Relaxed structures from a DFT study of a free-standing 1.16 nm thick (100) film of Nb (Im-3m); 7 atomic layers

They can include metastable forms, forms that only their symmetry keeps from distorting, and reference structures, such as a clean host or a free molecule. Many lattices were held, and may come from another functional.

A film (7 Nb atoms), relaxed in PBEsol:
7
Lattice="3.3199 0 0 0 3.3199 0 0 0 25" pbc="T T F"
Nb 0 0 7.819
Nb 1.66 1.66 9.224
Nb 0 0 10.879
Nb 1.66 1.66 12.5
Nb 0 0 14.121
Nb 1.66 1.66 15.776
Nb 0 0 17.181

A film (7 Nb atoms), relaxed in r2SCAN:
7
Lattice="3.3199 0 0 0 3.3199 0 0 0 25" pbc="T T F"
Nb 0 0 7.708
Nb 1.66 1.66 9.156
Nb 0 0 10.832
Nb 1.66 1.66 12.5
Nb 0 0 14.168
Nb 1.66 1.66 15.844
Nb 0 0 17.292
